Crystal record: Ca6SnS8 (Fm-3m)

This crystal was modelled from Ca6ZrS8 (Fm-3m; itself a constructed crystal) by replacing Zr by Sn.

Structure relaxed by HSE06 in our DFT code. Relaxed separately: r2SCAN (our DFT code) and the machine-learned potential PET-OMat-S.

Computing times, on virtual CPUs of a shared AMD EPYC server
Method | k-points | One run
HSE06 (our DFT code) | 4×4×4 | 1.9 min on 4 CPUs
r2SCAN (our DFT code) | 4×4×4 | 51 s on 1 CPU
MS-B86bl (VASP) | 4×4×4 | not given
SCAN (VASP) | 4×4×4 | not given
DD-RSH-CAM (VASP) | 2×2×2 | not given
PET-OMat-S | n/a | under 1 s on 1 CPU
One run is the wall time to compute the 15-atom cell from scratch, at fixed geometry with those k-points, plus any analysis of its bands, orbitals and charges, which differs between methods. One run of DD-RSH-CAM (VASP) leaves out the run for its permittivity.

The formation energy's elemental references include the S8 molecule.

The crystal is cubic (Fm-3m). Its primitive cell in extended XYZ format, in Å:
15
Lattice="0 5.6708 5.6708 5.6708 0 5.6708 5.6708 5.6708 0" pbc="T T T"
S 2.835 2.835 2.835
S 8.506 8.506 8.506
S 2.588 5.671 5.671
S 8.753 5.671 5.671
S 5.671 2.588 5.671
S 5.671 8.753 5.671
S 5.671 5.671 2.588
S 5.671 5.671 8.753
Ca 0 2.835 2.835
Ca 2.835 5.671 2.835
Ca 5.671 2.835 2.835
Ca 2.835 0 2.835
Ca 2.835 2.835 5.671
Ca 2.835 2.835 0
Sn 0 0 0

Property | Method and value
Band gap (eV) | HSE06 gives 2.22, r2SCAN gives 1.55
Formation energy (eV/atom) | HSE06 gives −1.950, r2SCAN gives −2.082, PET-OMat-S gives −1.801
Volume per atom (Å³) | HSE06 gives 24.31, r2SCAN gives 24.27, PET-OMat-S gives 24.65
Bulk modulus (GPa) | PET-OMat-S gives 50
Harmonic-mean electron mass (m_e) | r2SCAN gives 0.365
Harmonic-mean hole mass (m_e) | r2SCAN gives 0.59

In HSE06 the gap is direct. The hybrid DD-RSH-CAM in the program VASP disagrees on the band gap, giving 2.98 eV. LDA in the program VASP disagrees on the band gap, giving 0.96 eV.

At 0 K, HSE06 finds no imaginary vibration at the zone centre.